Relaxed structures from a DFT study of the reaction As2(g) → As2* (adsorption of a growth species) on clean Si(001)-2×1, with its top layer of As

They can include metastable forms and reference structures, such as a clean host or a free molecule. Learned potentials proposed many of the starting structures, and made any amorphous part.

A slab (As18H32Si96), relaxed in r2SCAN+rVV10 with the first 64 atoms held:
146
Lattice="15.3748 0 0 0 15.3748 0 0 0 25" pbc="T T F"
H 1.922 0.789 6
H 5.766 0.789 6
H 9.609 0.789 6
H 13.453 0.789 6
H 1.922 3.055 6
H 5.766 3.055 6
H 9.609 3.055 6
H 13.453 3.055 6
H 1.922 4.633 6
H 5.766 4.633 6
H 9.609 4.633 6
H 13.453 4.633 6
H 1.922 6.899 6
H 5.766 6.899 6
H 9.609 6.899 6
H 13.453 6.899 6
H 1.922 8.476 6
H 5.766 8.476 6
H 9.609 8.476 6
H 13.453 8.476 6
H 1.922 10.742 6
H 5.766 10.742 6
H 9.609 10.742 6
H 13.453 10.742 6
H 1.922 12.32 6
H 5.766 12.32 6
H 9.609 12.32 6
H 13.453 12.32 6
H 1.922 14.586 6
H 5.766 14.586 6
H 9.609 14.586 6
H 13.453 14.586 6
Si 1.922 1.922 6.968
Si 5.766 1.922 6.968
Si 9.609 1.922 6.968
Si 13.453 1.922 6.968
Si 1.922 5.766 6.968
Si 5.766 5.766 6.968
Si 9.609 5.766 6.968
Si 13.453 5.766 6.968
Si 1.922 9.609 6.968
Si 5.766 9.609 6.968
Si 9.609 9.609 6.968
Si 13.453 9.609 6.968
Si 1.922 13.453 6.968
Si 5.766 13.453 6.968
Si 9.609 13.453 6.968
Si 13.453 13.453 6.968
Si 0 1.922 8.327
Si 3.844 1.922 8.327
Si 7.687 1.922 8.327
Si 11.531 1.922 8.327
Si 0 5.766 8.327
Si 3.844 5.766 8.327
Si 7.687 5.766 8.327
Si 11.531 5.766 8.327
Si 0 9.609 8.327
Si 3.844 9.609 8.327
Si 7.687 9.609 8.327
Si 11.531 9.609 8.327
Si 0 13.453 8.327
Si 3.844 13.453 8.327
Si 7.687 13.453 8.327
Si 11.531 13.453 8.327
Si 3.879 0.003 9.679
Si 7.645 0 9.684
Si 15.33 0.001 9.681
Si 3.887 3.844 9.684
Si 7.644 3.843 9.685
Si 11.573 3.843 9.684
Si 15.332 3.844 9.683
Si 3.888 7.687 9.684
Si 7.648 7.687 9.683
Si 11.58 7.686 9.68
Si 15.34 7.686 9.681
Si 3.887 11.531 9.685
Si 7.647 11.531 9.685
Si 11.57 11.532 9.689
Si 15.335 11.531 9.685
Si 11.564 15.372 9.689
Si 1.917 0.003 10.933
Si 1.922 3.847 10.933
Si 9.608 3.836 10.935
Si 1.927 7.694 10.939
Si 9.616 7.681 10.929
Si 1.924 11.537 10.94
Si 9.605 11.535 10.946
Si 9.6 15.357 10.952
Si 5.759 0.008 11.135
Si 13.451 0.002 11.144
Si 13.453 3.843 11.149
Si 5.769 7.684 11.149
Si 13.462 7.681 11.141
Si 13.455 11.531 11.15
Si 5.766 3.843 11.154
Si 5.769 11.538 11.15
Si 1.918 1.925 12.228
Si 9.605 1.914 12.235
Si 1.925 5.769 12.23
Si 9.613 5.761 12.228
Si 1.934 9.617 12.24
Si 9.629 9.603 12.228
Si 1.921 13.461 12.235
Si 9.578 13.44 12.275
Si 5.747 13.471 12.55
Si 5.761 1.92 12.569
Si 13.451 1.922 12.563
Si 5.767 5.765 12.57
Si 13.459 5.764 12.564
Si 5.77 9.608 12.561
Si 13.473 9.598 12.553
Si 13.455 13.459 12.558
Si 0.165 1.926 13.74
Si 3.667 1.923 13.745
Si 11.362 1.915 13.744
Si 0.174 5.769 13.745
Si 3.674 5.765 13.747
Si 7.863 5.757 13.744
Si 11.367 5.758 13.741
Si 7.862 9.545 13.726
Si 0.177 9.614 13.749
Si 11.392 9.594 13.733
Si 11.371 13.45 13.742
Si 0.163 13.456 13.741
Si 3.681 13.473 13.746
Si 7.854 1.923 13.752
Si 3.693 9.598 13.751
Si 7.79 13.51 13.782
As 8.408 11.522 15.078
As 0.628 0.006 15.166
As 3.183 0.008 15.181
As 8.33 0.021 15.214
As 0.641 3.846 15.171
As 3.198 3.844 15.173
As 8.334 3.843 15.175
As 10.892 3.839 15.171
As 0.648 7.69 15.174
As 3.206 7.684 15.18
As 8.346 7.668 15.185
As 10.906 7.68 15.169
As 0.618 11.539 15.175
As 3.213 11.546 15.155
As 10.994 11.509 15.163
As 10.897 15.37 15.176
As 5.478 12.878 16.579
As 7.025 11.508 17.272

A slab (As18H32Si96), relaxed in r2SCAN+rVV10 with the first 64 atoms held:
146
Lattice="15.3748 0 0 0 15.3748 0 0 0 25" pbc="T T F"
H 1.922 0.789 6
H 5.766 0.789 6
H 9.609 0.789 6
H 13.453 0.789 6
H 1.922 3.055 6
H 5.766 3.055 6
H 9.609 3.055 6
H 13.453 3.055 6
H 1.922 4.633 6
H 5.766 4.633 6
H 9.609 4.633 6
H 13.453 4.633 6
H 1.922 6.899 6
H 5.766 6.899 6
H 9.609 6.899 6
H 13.453 6.899 6
H 1.922 8.476 6
H 5.766 8.476 6
H 9.609 8.476 6
H 13.453 8.476 6
H 1.922 10.742 6
H 5.766 10.742 6
H 9.609 10.742 6
H 13.453 10.742 6
H 1.922 12.32 6
H 5.766 12.32 6
H 9.609 12.32 6
H 13.453 12.32 6
H 1.922 14.586 6
H 5.766 14.586 6
H 9.609 14.586 6
H 13.453 14.586 6
Si 1.922 1.922 6.968
Si 5.766 1.922 6.968
Si 9.609 1.922 6.968
Si 13.453 1.922 6.968
Si 1.922 5.766 6.968
Si 5.766 5.766 6.968
Si 9.609 5.766 6.968
Si 13.453 5.766 6.968
Si 1.922 9.609 6.968
Si 5.766 9.609 6.968
Si 9.609 9.609 6.968
Si 13.453 9.609 6.968
Si 1.922 13.453 6.968
Si 5.766 13.453 6.968
Si 9.609 13.453 6.968
Si 13.453 13.453 6.968
Si 0 1.922 8.327
Si 3.844 1.922 8.327
Si 7.687 1.922 8.327
Si 11.531 1.922 8.327
Si 0 5.766 8.327
Si 3.844 5.766 8.327
Si 7.687 5.766 8.327
Si 11.531 5.766 8.327
Si 0 9.609 8.327
Si 3.844 9.609 8.327
Si 7.687 9.609 8.327
Si 11.531 9.609 8.327
Si 0 13.453 8.327
Si 3.844 13.453 8.327
Si 7.687 13.453 8.327
Si 11.531 13.453 8.327
Si 3.887 0 9.683
Si 7.644 0 9.683
Si 11.573 0 9.683
Si 15.332 0 9.683
Si 3.887 3.843 9.683
Si 7.644 3.843 9.683
Si 11.574 3.843 9.683
Si 15.332 3.844 9.683
Si 3.885 7.688 9.684
Si 7.645 7.688 9.684
Si 11.574 7.688 9.685
Si 15.331 7.688 9.685
Si 3.886 11.531 9.684
Si 7.646 11.531 9.684
Si 11.575 11.531 9.685
Si 15.332 11.531 9.684
Si 1.922 0 10.933
Si 9.608 0 10.933
Si 1.923 3.844 10.933
Si 9.609 3.844 10.932
Si 1.92 7.689 10.936
Si 9.61 7.689 10.937
Si 1.921 11.53 10.936
Si 9.611 11.53 10.936
Si 5.765 0.001 11.149
Si 13.452 0.001 11.148
Si 5.766 3.842 11.149
Si 13.454 3.843 11.149
Si 5.765 7.687 11.149
Si 5.767 11.532 11.149
Si 13.452 7.689 11.153
Si 13.454 11.53 11.153
Si 1.923 1.922 12.229
Si 9.609 1.922 12.229
Si 1.923 5.766 12.231
Si 9.608 5.765 12.23
Si 1.918 9.609 12.237
Si 9.613 9.61 12.237
Si 1.923 13.454 12.23
Si 9.608 13.453 12.231
Si 5.766 1.922 12.567
Si 13.453 1.922 12.566
Si 5.765 5.764 12.565
Si 13.453 5.763 12.565
Si 5.766 9.609 12.563
Si 13.453 9.609 12.574
Si 5.765 13.455 12.565
Si 13.453 13.455 12.564
Si 0.171 1.921 13.744
Si 3.674 1.923 13.744
Si 7.858 1.921 13.744
Si 11.361 1.923 13.743
Si 0.169 5.758 13.742
Si 3.675 5.764 13.744
Si 7.856 5.765 13.744
Si 11.362 5.758 13.743
Si 3.677 9.61 13.743
Si 7.854 9.61 13.743
Si 0.169 13.461 13.742
Si 3.675 13.453 13.744
Si 7.855 13.454 13.744
Si 11.362 13.46 13.742
Si 0.167 9.61 13.756
Si 11.364 9.609 13.756
As 0.645 0.002 15.172
As 3.199 0 15.173
As 8.332 0 15.171
As 10.886 0.002 15.172
As 0.644 3.841 15.173
As 3.199 3.843 15.171
As 8.331 3.843 15.173
As 10.886 3.841 15.172
As 0.652 7.68 15.173
As 3.21 7.687 15.17
As 8.323 7.687 15.169
As 10.879 7.68 15.173
As 0.652 11.54 15.174
As 3.208 11.531 15.17
As 8.32 11.532 15.172
As 10.879 11.539 15.174
As 12.398 9.604 17.741
As 14.502 9.595 17.738

A slab (As18H32Si96), relaxed in r2SCAN+rVV10 with the first 64 atoms held:
146
Lattice="15.3748 0 0 0 15.3748 0 0 0 25" pbc="T T F"
H 1.922 0.789 6
H 5.766 0.789 6
H 9.609 0.789 6
H 13.453 0.789 6
H 1.922 3.055 6
H 5.766 3.055 6
H 9.609 3.055 6
H 13.453 3.055 6
H 1.922 4.633 6
H 5.766 4.633 6
H 9.609 4.633 6
H 13.453 4.633 6
H 1.922 6.899 6
H 5.766 6.899 6
H 9.609 6.899 6
H 13.453 6.899 6
H 1.922 8.476 6
H 5.766 8.476 6
H 9.609 8.476 6
H 13.453 8.476 6
H 1.922 10.742 6
H 5.766 10.742 6
H 9.609 10.742 6
H 13.453 10.742 6
H 1.922 12.32 6
H 5.766 12.32 6
H 9.609 12.32 6
H 13.453 12.32 6
H 1.922 14.586 6
H 5.766 14.586 6
H 9.609 14.586 6
H 13.453 14.586 6
Si 1.922 1.922 6.968
Si 5.766 1.922 6.968
Si 9.609 1.922 6.968
Si 13.453 1.922 6.968
Si 1.922 5.766 6.968
Si 5.766 5.766 6.968
Si 9.609 5.766 6.968
Si 13.453 5.766 6.968
Si 1.922 9.609 6.968
Si 5.766 9.609 6.968
Si 9.609 9.609 6.968
Si 13.453 9.609 6.968
Si 1.922 13.453 6.968
Si 5.766 13.453 6.968
Si 9.609 13.453 6.968
Si 13.453 13.453 6.968
Si 0 1.922 8.327
Si 3.844 1.922 8.327
Si 7.687 1.922 8.327
Si 11.531 1.922 8.327
Si 0 5.766 8.327
Si 3.844 5.766 8.327
Si 7.687 5.766 8.327
Si 11.531 5.766 8.327
Si 0 9.609 8.327
Si 3.844 9.609 8.327
Si 7.687 9.609 8.327
Si 11.531 9.609 8.327
Si 0 13.453 8.327
Si 3.844 13.453 8.327
Si 7.687 13.453 8.327
Si 11.531 13.453 8.327
Si 3.887 0 9.685
Si 7.645 0 9.684
Si 11.573 -0.001 9.685
Si 15.331 0 9.685
Si 3.886 3.844 9.684
Si 7.642 3.844 9.682
Si 11.576 3.844 9.682
Si 15.332 3.844 9.684
Si 3.887 7.688 9.684
Si 7.643 7.687 9.681
Si 11.576 7.687 9.681
Si 15.332 7.687 9.684
Si 3.888 11.531 9.685
Si 7.645 11.532 9.685
Si 11.574 11.532 9.685
Si 15.331 11.531 9.685
Si 1.922 0 10.934
Si 1.922 3.843 10.934
Si 9.609 3.847 10.925
Si 1.922 7.688 10.934
Si 9.609 7.684 10.924
Si 1.922 11.531 10.934
Si 9.61 11.533 10.936
Si 9.609 15.373 10.936
Si 5.766 0 11.153
Si 13.452 -0.001 11.153
Si 5.765 3.844 11.151
Si 13.453 3.844 11.151
Si 5.765 7.688 11.151
Si 13.453 7.688 11.151
Si 5.767 11.532 11.153
Si 13.452 11.531 11.153
Si 1.922 1.922 12.231
Si 9.609 1.927 12.221
Si 1.922 5.766 12.23
Si 9.609 5.766 12.226
Si 1.922 9.61 12.231
Si 9.61 9.603 12.221
Si 1.922 13.453 12.231
Si 9.61 13.453 12.239
Si 5.766 1.922 12.569
Si 13.453 1.922 12.568
Si 5.765 5.766 12.568
Si 13.453 5.766 12.568
Si 5.767 9.609 12.569
Si 13.452 9.609 12.569
Si 5.767 13.453 12.572
Si 13.452 13.452 12.572
Si 0.17 1.922 13.746
Si 3.673 1.921 13.746
Si 7.862 1.929 13.74
Si 11.356 1.926 13.738
Si 0.171 5.766 13.745
Si 3.673 5.766 13.745
Si 7.859 5.766 13.742
Si 11.359 5.766 13.742
Si 0.171 9.61 13.745
Si 3.674 9.609 13.745
Si 7.864 9.605 13.74
Si 11.356 9.603 13.74
Si 0.171 13.453 13.746
Si 3.673 13.453 13.746
Si 7.859 13.451 13.756
Si 11.36 13.454 13.757
As 0.642 0 15.173
As 3.2 0 15.174
As 8.335 0.006 15.175
As 10.888 0.009 15.175
As 0.644 3.844 15.173
As 3.201 3.844 15.172
As 8.332 3.845 15.171
As 10.889 3.845 15.17
As 0.643 7.688 15.172
As 3.2 7.687 15.173
As 8.331 7.687 15.171
As 10.887 7.686 15.172
As 0.644 11.531 15.174
As 3.202 11.531 15.174
As 8.33 11.524 15.176
As 10.884 11.524 15.175
As 10.677 13.402 18.116
As 8.578 13.529 18.133
